Relaxed structures: amorphous Ge33Se44S23

A learned potential made each cell by melting and quenching, and DFT then relaxed it at 0 K.

A cell of the glass, with its volume free (33 Ge, 23 S and 44 Se atoms), relaxed in r2SCAN+rVV10:
100
Lattice="14.3618 0 0 0 14.3618 0 0 0 14.3618" pbc="T T T"
Ge 7.183 13.098 0.032
S 10.931 11.286 0.079
Se 11.641 3.791 0.217
S -0.001 6.311 0.368
S 10.68 7.582 0.887
Se 13.663 13.753 0.933
Ge 1.136 0.925 0.975
S 3.648 5.678 1.028
Se 6.111 2.712 1.072
S 1.879 11.057 1.099
Se 9.014 14.187 1.12
Se 4.91 9.265 1.151
S 5.285 13.451 1.195
Ge 5.793 5.051 1.268
S 0.823 3.084 1.553
Ge 12.702 7.057 1.731
Se 13.926 8.997 2.287
Ge 0.809 12.588 2.334
Ge 4.316 7.324 2.387
Ge 11.507 3.714 2.589
Ge 3.311 10.227 2.576
S 2.246 14.268 2.639
Se 9.251 3.416 3.086
Se 7.642 11.246 3.141
Ge 5.905 12.764 3.24
Se 6.22 6.213 3.282
S 12.313 1.831 3.401
Se 12.43 5.678 3.613
Se 10.835 11.336 3.592
Se 3.991 2.416 3.784
Se 2.729 8.271 3.849
Ge 10.123 1.249 3.868
Ge 12.92 10.272 3.973
S 0.177 11.811 4.345
Se 4.002 11.764 4.291
Ge 6.325 9.621 4.619
Se 7.013 14.294 4.695
Se 8.725 8.502 4.867
Ge 5.603 1.686 5.366
S 0.87 0.704 5.465
S 6.784 3.571 5.59
Ge 10.294 10.231 5.616
Ge 2.601 2.113 5.681
S 1.853 4.205 5.957
Se 12.401 9.196 6.034
S 12.843 3.31 6.481
S 6.003 6.84 6.61
Se 9.675 5.367 6.72
Ge 8.193 7.204 6.864
Se 5.961 10.622 6.878
Se 9.694 1.58 6.986
Se 4.193 1.269 7.228
Ge 8.295 3.513 7.211
Se 9.542 11.815 7.182
Ge 0.397 3.698 7.544
Ge 0.464 0.195 7.603
Ge 11.799 2.102 7.998
S 1.561 12.631 7.952
Se 12.517 14.184 7.967
Se 3.133 8.376 8.102
Ge 7.86 10.423 8.188
S 4.076 4.677 8.649
Ge 4.829 6.789 8.557
Se 9.037 8.382 8.671
Se 0.157 5.57 8.894
Se 1.176 1.987 9.002
Se 7.591 3.138 9.43
Se 13.935 9.063 9.463
S 11.546 3.11 9.996
Ge 5.76 4.495 10.089
Ge 1.864 8.887 10.075
Ge 1.986 12.836 10.141
S 6.946 10.946 10.17
S 6.092 6.721 10.392
Se 3.841 14.283 10.525
Ge 13.237 4.509 10.581
Se 10.173 12.113 10.782
Se 2.765 10.816 11.145
Se 0.243 13.912 11.329
S 12.141 6.241 11.495
Ge 13.73 7.815 11.485
Ge 8.537 10.733 11.72
Se 1.669 7.285 11.828
Se 5.105 3.272 11.983
Se 9.492 8.547 12.032
Se 0.316 3.451 12.189
Se 13.875 11.785 12.153
Se 7.243 14.318 12.363
Ge 11.638 12.408 12.609
Se 11.55 0.428 12.741
S 9.085 2.961 12.833
Se 3.768 13.876 12.832
S 13.245 9.179 13.186
Ge 9.261 0.779 13.307
Ge 7.013 3.541 13.397
Se 2.74 1.466 13.665
Ge 11.065 9.156 13.704
Se 7.408 10.816 13.815
Se 7.267 5.83 13.933
Ge 13.936 4.141 14.358

A cell of the glass, with its volume free (33 Ge, 23 S and 44 Se atoms), relaxed in r2SCAN+rVV10:
100
Lattice="14.6141 0 0 0 14.6141 0 0 0 14.6141" pbc="T T T"
S 14.556 3.76 0.123
Ge 10.432 11.944 0.149
Se 3.373 4.774 0.251
Se 7.049 5.191 0.403
Ge 8.847 9.393 0.532
Ge 14.041 5.847 0.624
Se 1.022 10.636 0.556
S 5.852 1.692 0.701
Se 9.247 0.53 1.277
Ge 11.61 0.181 1.374
S 1.158 7.123 1.422
Ge 11.726 7.41 1.365
Se 12.331 12.545 1.421
Se 9.391 7.342 1.588
Se 8.677 11.428 1.701
Ge 0.204 9.142 2.101
Ge 5.353 6.262 2.194
Se 2.45 2.077 2.261
S 12.602 5.558 2.301
Ge 4.775 2.01 2.632
Se 12.495 9.243 2.607
S 1.987 12.939 2.615
Se 9.581 4.175 3.033
Ge 9.838 1.813 3.176
S 11.991 1.215 3.338
Se 4.531 10.345 3.476
Se 5.604 4.069 3.642
Ge 2.555 0.196 3.722
Se 6.835 7.525 3.662
Ge 2.444 11.311 4.101
Se 4.911 0.267 4.218
Se 0.815 9.624 4.337
Ge 7.852 3.608 4.528
Se 3.08 6.784 4.536
Ge 4.872 8.333 4.749
S 8.368 1.453 4.846
Se 0.952 0.88 5.309
Se 13.408 12.619 5.429
Se 3.463 3.347 6.046
S 2.611 12.169 6.164
S 7.481 4.788 6.346
Ge 0.77 13.431 6.434
Se 11.354 4.313 6.488
Ge 3.153 5.58 6.618
Se 6.848 12.495 6.641
Se 13.03 10.689 6.694
Se 5.53 8.815 6.966
Se 0.925 4.947 7.117
Se 10.583 13.662 7.108
Ge 9.319 4.767 7.681
S 5.896 1.519 7.915
Ge 3.502 1.663 7.919
S 12.405 3.074 7.963
Ge 4.579 6.947 8.099
Ge 11.52 11.77 8.195
Ge 8.655 12.743 8.164
Se 9.491 7.064 8.337
Se 5.22 12.336 8.312
Se 14.142 6.48 8.39
Se 0.644 14.152 8.687
Se 9.545 10.611 8.771
Se 1.067 10.24 9.141
S 8.803 3.211 9.189
Se 6.052 5.49 9.27
Ge 5.867 14.43 9.256
Ge 13.251 4.581 9.458
S 3.438 3.34 9.567
S 3.164 7.782 9.624
Ge 7.697 7.068 9.876
Ge 14.581 12.208 9.868
Se 8.045 13.994 10.075
Se 6.775 9.245 10.177
S 12.392 12.081 10.228
S 0.205 3.39 10.517
Se 11.72 1.144 10.589
Ge 10.401 3.124 10.769
Se 11.575 5.17 11.014
Ge 4.692 8.552 11.06
Se 4.337 14.467 11.079
Ge 3.914 2.154 11.324
Se 1.188 5.174 11.444
Ge 1.653 10.267 11.433
Se 8.634 6.427 11.987
S 0.709 12.226 11.993
S 5.728 3.278 12.126
Se 3.948 10.571 12.08
S 4.738 6.784 12.44
S 1.112 8.368 12.409
Ge 10.907 0.824 12.793
Se 9.343 2.613 12.843
S 2.289 1.815 12.867
Se 9.757 13.343 12.961
Ge 6.763 6.935 13.334
Ge 1.72 3.891 13.378
S 10.477 9.946 13.716
Se 12.726 7.232 13.842
S 12.596 1.109 14.218
Ge 5.35 3.6 14.254
Ge 2.512 8.764 14.279
Se 6.645 9.054 14.359

A cell of the glass, with its volume free (33 Ge, 23 S and 44 Se atoms), relaxed in r2SCAN+rVV10:
100
Lattice="14.2789 0 0 0 14.2789 0 0 0 14.2789" pbc="T T T"
Ge 11.859 4.97 0.011
Se 9.559 13.947 0.097
Se 4.93 9.516 0.167
Se 12.151 9.027 0.396
Ge 0.927 11.535 0.384
Se 9 2.975 0.557
S 13.771 5.831 0.655
Ge 8.646 5.247 1.069
S 6.665 6.285 1.067
Se 1.382 9.319 1.2
S 3.798 3.127 1.29
Ge 10.106 8.297 1.419
Ge 6.839 10.152 1.422
Se 11.139 3.306 1.546
Se 2.165 13.154 1.486
Se 6.548 12.495 1.736
Ge 12.182 12.279 2.192
Ge 13.563 9.31 2.264
Se 0.091 2.677 2.351
S 10.146 11.338 2.544
Ge 9.503 13.506 2.472
Ge 2.21 3.667 2.778
Se 2.096 6.042 2.863
Ge 13.988 5.849 2.97
Se 11.677 0.125 3.062
S 4.543 0.231 3.185
Se 9.441 5.829 3.237
Ge 7.25 6.838 3.177
Se 6.291 1.539 3.514
S 13.609 11.207 3.485
Se 7.141 9.196 3.573
Se 13.129 7.8 3.98
Ge 7.967 0.008 4.315
S 13.339 4.258 4.261
Se 3.826 11.382 4.262
Se 5.905 5.504 4.589
Se 1.147 14.135 4.756
Ge 3.27 0.898 4.937
Se 3.024 3.247 5.002
S 7.351 12.388 5.296
S 9.008 1.294 5.813
Ge 5.19 12.528 5.85
Se 11.044 12.144 6.005
Se 12.273 1.821 6.151
Ge 3.416 10.191 6.265
S 9.314 4.978 6.44
Se 3.265 7.831 6.489
Ge 0.109 0.874 6.648
Ge 7.187 5.658 6.602
Ge 10.708 0.104 6.735
S 4.457 0.187 6.704
Se 7.039 8.003 6.984
Se 10.956 8.244 6.961
Se 1.292 10.806 7.095
S 5.096 11.027 7.506
S 14.065 7.281 7.656
Se 5.896 4.065 7.796
Ge 1.524 8.614 7.909
Se 1.547 2.18 8.058
S 13.97 13.512 8.086
Ge 9.001 8.33 8.258
Ge 10.754 11.654 8.331
Se 12.196 4.618 8.561
Ge 9.85 4.948 8.618
Ge 12.505 8.472 8.755
Se 10.342 13.883 9.054
Se 8.811 10.507 9.173
Se 12.748 10.753 9.349
Ge 1.148 0.263 9.4
S 9.144 3.083 9.613
S 3.978 5.999 9.615
Se 6.135 1.215 9.843
Ge 6.956 3.438 9.827
S 8.963 6.646 9.766
S 2.953 13.297 9.967
Se 1.814 8.929 10.236
Ge 12.773 5.469 10.701
Se 6.264 8.682 10.81
Ge 2.276 6.715 10.903
Se 12.213 7.734 10.994
Se 0.767 4.896 11.052
Ge 5.223 6.526 11.386
Se 0.188 0.458 11.564
Se 6.797 4.789 11.832
Ge 4.971 0.952 11.923
Se 3.544 2.89 11.911
Ge 1.992 13.261 11.973
S 6.688 12.141 12.098
Se 11.726 3.928 12.173
S 1.554 11.184 12.537
Ge 6.538 9.964 12.766
Se 3.477 6.8 12.973
S 6.561 1.202 13.604
Se 3.589 13.914 13.694
Ge 2.697 2.091 13.94
Ge 7.289 13.394 13.905
S 10.046 6.479 14
S 8.409 9.807 14.104
Se 12.987 12.335 14.249
Se 0.438 1.982 14.271

A cell of the glass, with its volume free (33 Ge, 23 S and 44 Se atoms), relaxed in r2SCAN+rVV10:
100
Lattice="14.4551 0 0 0 14.4551 0 0 0 14.4551" pbc="T T T"
Se 7.922 13.033 0.068
Se 10.206 9.499 0.747
Se 6.584 3.915 1.099
Ge 8.328 5.551 1.176
Ge 12.511 9.754 1.259
S 5.381 11.156 1.252
Se 13.229 1.201 1.386
Se 2.397 1.443 1.621
S 9.552 2.419 1.579
S 3.202 5.014 1.867
Se 7.421 7.615 1.966
Se 10.417 5.674 2.288
Se 12.618 11.873 2.389
Se 1.914 12.037 2.422
Ge 9.723 7.945 2.483
S 12.998 8.047 2.603
Ge 11.293 1.518 2.672
Ge 0.465 2.092 2.829
Ge 5.138 4.486 2.835
Se 14.288 4.397 2.976
Ge 4.213 11.607 3.046
Ge 2.428 14.181 3.294
S 1.812 7.69 3.542
Ge 1.861 5.466 3.605
Se 10.409 14.079 3.845
Se 4.593 13.712 4.133
S 4.783 2.753 4.267
S 11.529 2.909 4.406
Se 4.895 9.784 4.422
Se 5.712 6.108 4.474
Ge 12.285 8.926 4.517
S 10.047 8.733 4.566
Se 12.961 11.198 4.621
Se 0.823 0.757 4.767
Se 7.882 1.944 5.249
Ge 10.222 1.387 5.412
Ge 4.421 4.488 5.603
Ge 1.194 8.408 5.603
S 2.206 4.688 5.703
Se 1.486 10.767 5.846
Se 13.431 7.752 6.237
Ge 3.641 9.965 6.436
S 9.005 5.012 6.776
Se 6.757 8.043 6.987
Se 2.897 7.785 7.141
Ge 7.695 3.281 7.166
S 11.275 1.17 7.33
Se 8.314 13.19 7.365
Se 5.122 0.504 7.557
Se 5.46 4.303 7.794
Ge 8.406 6.737 8.092
Se 10.488 7.862 8.114
Se 4.817 11.151 8.13
S 11.799 12.011 8.235
Ge 10.417 13.772 8.256
Se 2.055 2.711 8.634
Ge 7.159 0.257 8.803
Ge 4.34 2.318 8.806
Ge 5.926 9.208 8.93
S 8.163 2.261 9.102
S 14.231 14.059 9.875
S 7.735 9.902 10.02
Se 7.614 6.037 10.169
Ge 11.275 7.082 10.204
Se 13.607 7.508 10.156
S 4.525 7.983 10.155
Ge 12.386 12.845 10.257
S 3.272 13.833 10.379
Se 13.651 3.553 10.464
S 10.889 4.877 10.491
Se 10.555 14.314 10.541
Se 6.885 13.276 10.677
Se 1.263 10.671 10.789
Ge 1.492 3.305 10.891
Se 5.074 2.608 11.021
Ge 1.329 13.031 11.103
Ge 8.095 8.095 11.285
Ge 14.095 5.64 11.527
Se 2.008 5.474 11.741
S 12.204 11.359 11.914
Ge 3.681 0.9 11.953
Se 10.345 8.317 11.967
Ge 4.893 8.873 12.216
Se 4.916 11.188 12.235
S 1.77 1.83 12.575
Ge 14.298 11.047 12.643
Se 7.806 2.028 12.743
Ge 11.025 4.618 12.742
Ge 6.836 14.325 12.832
S 11.497 2.429 12.897
S 6.824 8.031 13.067
Se 8.792 5.229 13.301
Se 0.735 13.131 13.401
Se 12.9 5.783 13.606
S 4.747 0.077 13.714
Se 3.314 8.246 13.771
Ge 9.759 1.568 13.989
Se 10.137 13.682 14.021
Se 14.277 9.27 14.183
Ge 3.461 10.825 14.263

A cell of the glass, with its volume free (33 Ge, 23 S and 44 Se atoms), relaxed in r2SCAN+rVV10:
100
Lattice="14.0879 0 0 0 14.0879 0 0 0 14.0879" pbc="T T T"
S 12.415 0.645 0.07
Ge 13.771 2.426 0.136
Ge 13.565 10.522 0.074
Se 7.498 6.338 0.327
Ge 10.357 1.457 0.384
Ge 10.42 9.284 0.406
Ge 1.847 8.055 0.588
S 11.525 7.369 0.698
S 11.538 11.234 0.673
Se 1.771 1.909 1.093
Ge 8.562 4.335 1.091
Se 6.864 2.684 1.16
Se 12.671 4.256 1.212
Se 4.087 11.089 1.354
S 3.371 7.204 1.942
Se 0.424 9.386 1.914
S 9.056 9.299 2.173
Ge 8.298 7.178 2.388
Se 10.182 1.608 2.73
Ge 7.825 1.501 2.99
Se 14.04 4.74 3.04
Se 9.635 5.314 3.019
Ge 2.232 5.566 2.973
Se 7.116 13.304 3.004
S 4.058 0.533 3.091
Ge 3.407 12.49 3.138
S 3.804 3.967 3.221
Ge 1.864 1.045 3.367
Se 1.1 12.853 3.471
Se 6.627 7.626 4.06
Se 10.727 12.212 4.348
S 7.57 2.693 4.795
Se 4.503 11.233 4.825
Se 12.456 13.696 4.882
S 1.937 5.935 5.201
Ge 6.298 12.781 5.198
Ge 5.373 2.094 5.256
Ge 3.027 3.958 5.332
S 12.875 7.52 5.29
Se 1.51 2.077 5.49
Se 11.56 3.343 5.45
Ge 7.754 7.312 6.119
S 7.719 11.267 6.102
S 9.691 8.472 6.211
Ge 11.387 1.147 6.357
Se 13.874 10.994 6.402
Ge 9.575 12.443 6.403
Se 8.311 5.063 6.509
S 9.29 0.536 6.802
Ge 14.008 8.675 6.815
Se 5.799 0.253 6.853
Se 4.747 3.918 6.907
Ge 11.323 7.078 6.879
Ge 11.553 4.625 7.438
Se 2.156 8.195 7.373
S 6.118 7.965 7.499
S 13.713 4.619 8.123
Se 2.371 13.311 8.092
Se 12.865 1.047 8.204
Se 10.649 11.469 8.295
Ge 0.896 11.503 8.429
Se 12.588 8.177 8.761
Ge 8.432 5.065 8.873
Se 3.21 5.245 9.054
Se 10.32 3.662 9.216
Ge 11.904 13.221 9.227
Se 1.851 9.478 9.327
Ge 7.096 8.174 9.503
S 9.024 7.042 9.703
Se 7.48 10.487 9.657
Ge 13.703 6.103 9.766
Se 6.768 3.834 9.989
Se 3.97 1.77 10.229
S 13.582 12.003 10.15
Ge 2.449 0.055 10.317
Se 7.164 14.019 10.645
Ge 4.998 5.29 10.675
Se 1.72 6.232 10.758
S 10.861 0.236 10.885
Se 0.287 0.622 11.249
Se 5.557 7.565 11.165
Se 3.689 12.146 11.377
Se 12.072 5.759 11.472
Ge 8.396 10.855 11.832
Ge 9.143 13.223 11.777
Se 0.278 2.894 11.897
Se 13.327 9.332 12.118
S 9.533 9.04 12.442
Ge 5.763 13.206 12.375
Ge 3.393 2.275 12.637
Se 4.43 4.561 12.822
Se 2.845 9.078 12.792
Ge 12.976 7.233 13.096
Se 6.652 11.221 13.405
Ge 2.747 11.32 13.516
S 10.009 3.507 13.585
S 0.746 12.304 13.683
Se 4.879 0.526 13.932
S 0.766 6.287 13.87
S 8.99 13.851 13.947

A cell of the glass, with its volume free (33 Ge, 23 S and 44 Se atoms), relaxed in r2SCAN+rVV10:
100
Lattice="14.4113 0 0 0 14.4113 0 0 0 14.4113" pbc="T T T"
Se 3.645 9.912 0.127
Ge 3.329 12.286 0.093
S 9.139 14.1 0.643
S 5.396 12.862 0.72
Ge 5.773 10.637 0.87
S 1.639 13.297 1.211
Se 10.847 2.718 1.26
Se 4.65 6.234 1.484
Se 8.43 6.506 1.846
Ge 3.179 4.197 1.922
S 1.155 5.458 1.853
Ge 12.154 8.132 1.906
Se 14.239 9.265 2.014
Ge 10.355 0.627 2.275
S 10.437 9.481 2.273
S 6.714 3.294 2.459
Se 12.159 13.521 2.589
Ge 6.453 5.554 2.745
S 6.425 9.877 2.875
Se 0.037 2.439 3.068
Se 12.085 6.13 3.165
Ge 2.434 13.449 3.292
S 3.703 0.871 3.429
Ge 9.774 6.181 3.747
Se 3.18 11.263 3.671
Ge 13.539 0.369 3.99
S 6.564 13.239 4.088
Ge 7.927 2.777 4.225
Se 2.423 7.903 4.194
Se 9.169 0.763 4.304
Ge 5.455 11.308 4.262
Se 3.145 4.074 4.471
Ge 10.515 9.651 4.498
Se 9.001 11.456 4.683
S 9.636 4.167 4.764
S 0.717 13.434 4.758
Ge 5.205 0.325 5.019
Se 6.205 6.37 4.973
Ge 3.84 6.186 5.117
Ge 13.923 3.045 5.236
Se 12.667 10.184 5.161
Se 9.446 7.755 5.492
Se 12.571 1.343 6.011
Se 6.39 2.163 5.991
Se 0.371 4.863 6.319
Se 5.802 10.224 6.341
Ge 2.087 8.41 6.461
S 4.089 13.794 6.712
S 2.232 10.636 6.772
Ge 9.34 12.009 6.939
S 14.383 8.078 7.249
Se 3.551 6.83 7.42
Se 11.311 13.159 7.351
Ge 12.372 10.813 7.569
Ge 5.465 12.216 7.552
Se 8.435 4.563 7.805
Se 7.59 13.286 7.94
Se 9.875 9.861 8.016
S 11.688 6.394 8.1
Ge 13.416 5.002 8.322
Se 12.179 3.084 8.968
Ge 10.453 4.751 9.016
Ge 2.254 10.764 8.985
Ge 0.414 7.819 9.414
Se 6.419 7.126 9.633
Se 4.306 11.818 9.623
Se 0.362 12.101 9.608
S 0.475 5.635 9.903
Ge 7.556 5.066 9.957
S 2.319 8.798 10.059
Ge 9.777 10.494 10.355
Se 9.268 1.102 10.473
Se 12.872 8.607 10.53
S 6.009 3.585 10.579
Se 2.592 1.813 10.698
Se 7.579 11.26 10.711
Ge 13.449 10.811 11.13
Se 9.578 5.024 11.208
Se 11.386 12.021 11.202
Se 6.119 14.337 11.353
Ge 7.275 1.992 11.505
S 9.606 8.568 11.454
Se 5.903 7.685 11.845
Ge 3.922 0.394 12.058
Se 10.914 1.597 12.081
Ge 7.59 9.332 12.105
Se 2.682 12.798 12.297
Ge 2.241 2.654 12.896
S 2.782 4.786 13.004
Se 1.327 7.677 13.067
S 14.284 11.006 13.2
Se 13.518 4.335 13.266
S 7.672 2.731 13.558
Se 0.1 2.299 13.902
S 3.847 1.526 13.983
Ge 9.554 1.632 14.01
Se 12.021 7.772 13.973
Ge 0.972 5.577 14.089
Ge 14.068 8.954 14.087
Se 7.813 9.832 14.391
